Relaxed structures: Fm-3m MgO(100) on I4/mmm Ca4P2O(001)

5 cells of MgO(100) on 2 of Ca4P2O(001), with [031] along [1-10]; the film is strained by −4.2% and −4.2% in the plane and +2.7% along its normal. The learned potential PET-MAD placed the film on the substrate, for up to three pairs of terminations. DFT then relaxed up to 6 Å on each side of the interface, with the rest of the substrate held and the rest of the film rigid, and the same atoms of each slab alone.

The interface (24 Ca, 45 Mg, 51 O and 12 P atoms), relaxed in r2SCAN+rVV10:
132
Lattice="4.4829 4.4829 0 -4.4829 4.4829 0 0 0 53.76" pbc="T T F"
Ca 0.003 0.005 6.897
Ca 0.003 4.488 6.897
P 2.236 2.239 7.346
P 2.236 6.722 7.346
Ca -0.003 2.241 9.41
Ca -2.244 4.482 9.408
O -0.001 4.481 9.367
Ca 2.239 4.482 9.408
O 4.482 4.481 9.367
Ca -0.003 6.724 9.41
P -2.241 2.241 11.467
P 2.241 2.241 11.467
Ca 0 0 12.026
Ca 0 4.483 12.026
Ca -2.241 2.241 14.33
Ca 2.241 2.241 14.33
P 0 0 14.889
P 0 4.483 14.889
O -2.241 2.241 16.93
Ca 0 2.241 16.93
O 2.241 2.241 16.93
Ca -2.241 4.483 16.93
Ca 2.241 4.483 16.93
Ca 0 6.724 16.93
P 0 0 18.971
P 0 4.483 18.971
Ca -2.241 2.241 19.53
Ca 2.241 2.241 19.53
Ca 0 0 21.834
Ca 0 4.483 21.834
P -2.241 2.241 22.393
P 2.241 2.241 22.393
Ca 0.009 2.239 24.354
O 0.011 4.481 24.438
Ca 2.241 4.492 24.37
O 4.472 4.481 24.437
Ca -2.241 4.471 24.483
Ca -0.012 6.722 24.512
P 2.195 2.211 26.484
P -2.194 2.263 26.484
Ca -0.153 0.174 26.955
Ca 0.156 4.297 26.959
Mg -1.425 2.643 29.245
O -0.408 0.815 29.254
Mg 1.43 1.807 29.251
O 0.414 3.633 29.262
O -2.238 4.466 29.674
Mg 2.245 4.465 29.69
Mg -0.471 5.385 29.818
O 1.34 6.235 29.785
O -1.333 7.178 29.787
Mg 0.477 8.029 29.813
Mg -2.238 4.465 31.817
O 2.245 4.465 31.829
Mg -0.44 0.906 31.916
O 1.33 1.775 31.888
O -1.323 2.672 31.889
Mg 0.447 3.54 31.911
O -0.433 5.341 31.874
Mg 1.376 6.268 31.858
Mg -1.368 7.146 31.859
O 0.44 8.072 31.872
O -0.45 0.877 34.038
Mg 1.352 1.768 34.032
Mg -1.344 2.678 34.033
O 0.458 3.569 34.038
O -2.238 4.465 34.034
Mg 2.245 4.464 34.04
Mg -0.447 5.361 34.024
O 1.348 6.256 34.022
O -1.34 7.156 34.022
Mg 0.455 8.051 34.025
Mg -0.444 0.878 36.187
O 1.349 1.774 36.187
O -1.341 2.671 36.187
Mg 0.452 3.567 36.187
Mg -2.237 4.464 36.187
O 2.245 4.464 36.187
O -0.444 5.361 36.187
Mg 1.349 6.257 36.187
Mg -1.341 7.154 36.187
O 0.452 8.05 36.187
O -0.444 0.878 38.336
Mg 1.349 1.774 38.336
Mg -1.341 2.671 38.336
O 0.452 3.567 38.336
O -2.237 4.464 38.336
Mg 2.245 4.464 38.336
Mg -0.444 5.361 38.336
O 1.349 6.257 38.336
O -1.341 7.154 38.336
Mg 0.452 8.05 38.336
Mg -0.444 0.878 40.484
O 1.349 1.774 40.484
O -1.341 2.671 40.484
Mg 0.452 3.567 40.484
Mg -2.237 4.464 40.484
O 2.245 4.464 40.484
O -0.444 5.361 40.484
Mg 1.349 6.257 40.484
Mg -1.341 7.154 40.484
O 0.452 8.05 40.484
O -0.446 0.878 42.615
Mg 1.348 1.774 42.637
Mg -1.342 2.671 42.637
O 0.451 3.568 42.615
O -2.239 4.464 42.615
Mg 2.244 4.464 42.637
Mg -0.445 5.361 42.637
O 1.348 6.257 42.615
O -1.342 7.154 42.615
Mg 0.451 8.051 42.637
Mg -0.446 0.878 44.78
O 1.347 1.774 44.76
O -1.343 2.671 44.76
Mg 0.45 3.568 44.78
Mg -2.239 4.464 44.78
O 2.243 4.464 44.76
O -0.447 5.361 44.76
Mg 1.347 6.258 44.78
Mg -1.343 7.154 44.78
O 0.45 8.051 44.76
O -0.447 0.878 46.93
Mg 1.347 1.775 46.923
Mg -1.343 2.671 46.923
O 0.45 3.568 46.93
O -2.24 4.465 46.93
Mg 2.243 4.465 46.923
Mg -0.446 5.361 46.923
O 1.347 6.258 46.93
O -1.343 7.154 46.93
Mg 0.45 8.051 46.923

The strained slab of Fm-3m MgO(100) alone (45 Mg and 45 O atoms), relaxed in r2SCAN+rVV10:
90
Lattice="4.4829 4.4829 0 -4.4829 4.4829 0 0 0 30.24" pbc="T T F"
O -0.441 0.873 6.475
Mg 1.352 1.77 6.51
Mg -1.337 2.666 6.51
O 0.456 3.563 6.475
O -2.234 4.46 6.475
Mg 2.249 4.46 6.51
Mg -0.441 5.356 6.51
O 1.352 6.253 6.475
O -1.337 7.149 6.475
Mg 0.456 8.046 6.51
Mg -0.441 0.873 8.651
O 1.352 1.77 8.657
O -1.337 2.666 8.657
Mg 0.456 3.563 8.651
Mg -2.234 4.46 8.651
O 2.249 4.46 8.657
O -0.441 5.356 8.657
Mg 1.352 6.253 8.651
Mg -1.337 7.149 8.651
O 0.456 8.046 8.657
O -0.441 0.873 10.814
Mg 1.353 1.77 10.813
Mg -1.337 2.666 10.813
O 0.456 3.563 10.814
O -2.234 4.46 10.814
Mg 2.249 4.46 10.813
Mg -0.441 5.356 10.813
O 1.353 6.253 10.814
O -1.337 7.149 10.814
Mg 0.456 8.046 10.813
Mg -0.441 0.873 12.971
O 1.353 1.77 12.971
O -1.337 2.666 12.971
Mg 0.456 3.563 12.971
Mg -2.234 4.459 12.971
O 2.249 4.459 12.971
O -0.44 5.356 12.971
Mg 1.353 6.253 12.971
Mg -1.337 7.149 12.971
O 0.456 8.046 12.971
O -0.441 0.873 15.12
Mg 1.353 1.77 15.12
Mg -1.337 2.666 15.12
O 0.456 3.563 15.12
O -2.234 4.459 15.12
Mg 2.249 4.459 15.12
Mg -0.44 5.356 15.12
O 1.353 6.253 15.12
O -1.337 7.149 15.12
Mg 0.456 8.046 15.12
Mg -0.441 0.873 17.268
O 1.353 1.77 17.268
O -1.337 2.666 17.268
Mg 0.456 3.563 17.268
Mg -2.234 4.459 17.268
O 2.249 4.459 17.268
O -0.44 5.356 17.268
Mg 1.353 6.253 17.268
Mg -1.337 7.149 17.268
O 0.456 8.046 17.268
O -0.442 0.873 19.399
Mg 1.352 1.77 19.421
Mg -1.338 2.666 19.421
O 0.455 3.563 19.399
O -2.235 4.46 19.399
Mg 2.248 4.46 19.421
Mg -0.441 5.356 19.421
O 1.351 6.253 19.399
O -1.338 7.149 19.399
Mg 0.455 8.046 19.421
O 1.35 1.77 21.544
O -1.339 2.666 21.544
O 2.247 4.459 21.544
O -0.443 5.356 21.544
O 0.454 8.046 21.544
Mg -0.442 0.873 21.564
Mg 0.454 3.563 21.564
Mg -2.235 4.46 21.564
Mg 1.351 6.253 21.564
Mg -1.339 7.149 21.564
O -0.443 0.874 23.714
Mg 1.351 1.77 23.707
Mg -1.339 2.667 23.707
O 0.454 3.563 23.714
O -2.236 4.46 23.714
Mg 2.247 4.46 23.707
Mg -0.442 5.356 23.707
O 1.351 6.253 23.714
O -1.339 7.15 23.714
Mg 0.454 8.046 23.707
